Relaxed crystal structures

AsF5 (I4), relaxed in r2SCAN+rVV10:
{"group": "I4", "cell": {"a": 5.97, "c": 4.305}, "sites": [["As", "2a", 0, 0, 0], ["F", "2a", 0, 0, 0.3917], ["F", "8c", 0.0735, 0.2697, 0.9265]]}

AsF (P21/m), relaxed in r2SCAN+rVV10:
{"group": "P2_1/m", "cell": {"a": 4.569, "b": 3.652, "c": 4.619, "beta": 112.93}, "sites": [["As", "2e", 0.081, 0.25, 0.2041], ["F", "2e", 0.4869, 0.25, 0.2347]]}

CdF2 (P-3m1), relaxed in r2SCAN+rVV10:
{"group": "P-3m1", "cell": {"a": 3.507, "c": 3.914}, "sites": [["Cd", "1a", 0, 0, 0], ["F", "2d", "1/3", "2/3", 0.2467]]}

CdF2 (R-3m), relaxed in r2SCAN+rVV10:
{"group": "R-3m", "cell": {"a": 3.619, "c": 21.043}, "sites": [["Cd", "6c", 0, 0, 0.4122], ["F", "6c", 0, 0, 0.1212], ["F", "6c", 0, 0, 0.7041]]}
